Relaxed structures: Rb2NaRhBr6

The outermost plane of Rb on both faces of a (10-10) film of Rb2NaRhBr6 was replaced by K, Cs or Tl. The film has 20 atoms in its cell. They relaxed, at the in-plane lattice that an earlier step gave it.

A (10-10) film of Rb2NaRhBr6, about 13 Å thick (on the ordered crystal's own axes), relaxed in PBEsol:
20
Lattice="7.3144 0 0 0 7.0343 0 0 0 23.5573" pbc="T T F"
Br 3.657 2.055 6.556
Rb 0 2.21 6.854
Br 1.884 4.911 7.601
Br 5.43 4.911 7.601
Na 3.657 6.989 8.525
Rh 3.657 3.482 8.594
Br 1.925 2.034 9.645
Br 5.39 2.034 9.645
Br 3.657 4.935 10.612
Rb 0 4.751 10.707
Br 0 2.099 12.945
Rb 3.657 2.283 12.85
Br 1.733 5.001 13.912
Br 5.582 5.001 13.912
Na 0 0.045 15.032
Rh 0 3.553 14.963
Br 1.773 2.123 15.956
Br 5.541 2.123 15.956
Rb 3.657 4.824 16.703
Br 0 4.979 17.001

A (10-10) film of Rb2NaRhBr6, about 13 Å thick (on the ordered crystal's own axes), relaxed in r2SCAN:
20
Lattice="7.3144 0 0 0 7.0343 0 0 0 23.5573" pbc="T T F"
Br 3.657 2.03 6.471
Rb 0 2.149 6.745
Br 1.872 4.931 7.523
Br 5.442 4.931 7.523
Rh 3.657 3.48 8.532
Na 3.657 6.986 8.475
Br 1.909 2.009 9.6
Br 5.405 2.009 9.6
Br 3.657 4.948 10.577
Rb 0 4.796 10.695
Rb 3.657 2.238 12.862
Br 0 2.086 12.98
Br 1.748 5.025 13.958
Br 5.566 5.025 13.958
Rh 0 3.555 15.025
Na 0 0.048 15.082
Br 1.785 2.104 16.034
Br 5.529 2.104 16.034
Rb 3.657 4.885 16.813
Br 0 5.004 17.086

A (10-10) film of Rb2NaRhBr6, about 13 Å thick (on the ordered crystal's own axes), with K for the outermost Rb, relaxed in PBEsol:
20
Lattice="7.3144 0 0 0 7.0343 0 0 0 23.4445" pbc="T T F"
Br 3.657 2.04 6.5
K 0 2.326 6.947
Br 1.883 4.887 7.542
Br 5.431 4.887 7.542
Rh 3.657 3.461 8.536
Na 3.657 6.972 8.45
Br 1.918 2.015 9.58
Br 5.396 2.015 9.58
Br 3.657 4.922 10.553
Rb 0 4.753 10.658
Rb 3.657 2.281 12.786
Br 0 2.112 12.892
Br 1.739 5.02 13.865
Br 5.575 5.02 13.865
Rh 0 3.573 14.909
Na 0 0.063 14.994
Br 1.774 2.148 15.902
Br 5.54 2.148 15.902
K 3.657 4.708 16.497
Br 0 4.995 16.944

A (10-10) film of Rb2NaRhBr6, about 13 Å thick (on the ordered crystal's own axes), with K for the outermost Rb, relaxed in r2SCAN:
20
Lattice="7.3144 0 0 0 7.0343 0 0 0 23.4445" pbc="T T F"
Br 3.657 2.017 6.416
K 0 2.289 6.847
Br 1.872 4.906 7.467
Br 5.442 4.906 7.467
Na 3.657 6.969 8.401
Rh 3.657 3.459 8.474
Br 1.903 1.988 9.533
Br 5.412 1.988 9.533
Br 3.657 4.933 10.52
Rb 0 4.8 10.647
Rb 3.657 2.234 12.797
Br 0 2.101 12.925
Br 1.754 5.046 13.911
Br 5.56 5.046 13.911
Na 0 0.066 15.044
Rh 0 3.576 14.971
Br 1.785 2.128 15.977
Br 5.529 2.128 15.977
K 3.657 4.745 16.597
Br 0 5.017 17.028

A (10-10) film of Rb2NaRhBr6, about 13 Å thick (on the ordered crystal's own axes), with Cs for the outermost Rb, relaxed in PBEsol:
20
Lattice="7.3144 0 0 0 7.0343 0 0 0 23.4445" pbc="T T F"
Br 3.657 2.041 6.501
Cs 0 2.039 6.638
Br 1.884 4.905 7.541
Br 5.43 4.905 7.541
Rh 3.657 3.475 8.539
Na 3.657 6.98 8.485
Br 1.93 2.029 9.601
Br 5.384 2.029 9.601
Rb 0 4.741 10.632
Br 3.657 4.927 10.554
Rb 3.657 2.294 12.812
Br 0 2.107 12.891
Br 1.727 5.005 13.844
Br 5.588 5.005 13.844
Rh 0 3.56 14.905
Na 0 0.055 14.959
Br 1.773 2.129 15.903
Br 5.542 2.129 15.903
Cs 3.657 4.995 16.806
Br 0 4.994 16.943

A (10-10) film of Rb2NaRhBr6, about 13 Å thick (on the ordered crystal's own axes), with Cs for the outermost Rb, relaxed in r2SCAN:
20
Lattice="7.3144 0 0 0 7.0343 0 0 0 23.4445" pbc="T T F"
Br 3.657 2.023 6.416
Cs 0 1.937 6.516
Br 1.871 4.93 7.463
Br 5.443 4.93 7.463
Na 3.657 6.982 8.436
Rh 3.657 3.481 8.478
Br 1.916 2.012 9.555
Br 5.399 2.012 9.555
Br 3.657 4.947 10.519
Rb 0 4.786 10.623
Rb 3.657 2.249 12.822
Br 0 2.087 12.926
Br 1.742 5.022 13.889
Br 5.573 5.022 13.889
Na 0 0.052 15.009
Rh 0 3.554 14.967
Br 1.786 2.104 15.982
Br 5.528 2.104 15.982
Cs 3.657 5.098 16.928
Br 0 5.011 17.028

A (10-10) film of Rb2NaRhBr6, about 13 Å thick (on the ordered crystal's own axes), with Tl for the outermost Rb, relaxed in PBEsol:
20
Lattice="7.3144 0 0 0 7.0343 0 0 0 23.4445" pbc="T T F"
Br 3.657 2.025 6.509
Tl 0 2.352 6.968
Br 1.874 4.837 7.54
Br 5.44 4.837 7.54
Na 3.657 6.954 8.409
Rh 3.657 3.435 8.535
Br 1.906 2 9.569
Br 5.408 2 9.569
Br 3.657 4.918 10.549
Rb 0 4.752 10.651
Rb 3.657 2.283 12.793
Br 0 2.116 12.896
Br 1.751 5.034 13.875
Br 5.563 5.034 13.875
Rh 0 3.599 14.909
Na 0 0.081 15.035
Br 1.783 2.198 15.904
Br 5.531 2.198 15.904
Tl 3.657 4.683 16.476
Br 0 5.009 16.936

A (10-10) film of Rb2NaRhBr6, about 13 Å thick (on the ordered crystal's own axes), with Tl for the outermost Rb, relaxed in r2SCAN:
20
Lattice="7.3144 0 0 0 7.0343 0 0 0 23.4445" pbc="T T F"
Br 3.657 2.004 6.424
Tl 0 2.304 6.846
Br 1.865 4.863 7.465
Br 5.449 4.863 7.465
Na 3.657 6.951 8.366
Rh 3.657 3.433 8.472
Br 1.893 1.972 9.524
Br 5.421 1.972 9.524
Br 3.657 4.927 10.517
Rb 0 4.799 10.64
Rb 3.657 2.236 12.804
Br 0 2.107 12.928
Br 1.764 5.062 13.92
Br 5.55 5.062 13.92
Rh 0 3.601 14.973
Na 0 0.083 15.078
Br 1.792 2.172 15.979
Br 5.522 2.172 15.979
Tl 3.657 4.73 16.599
Br 0 5.03 17.02
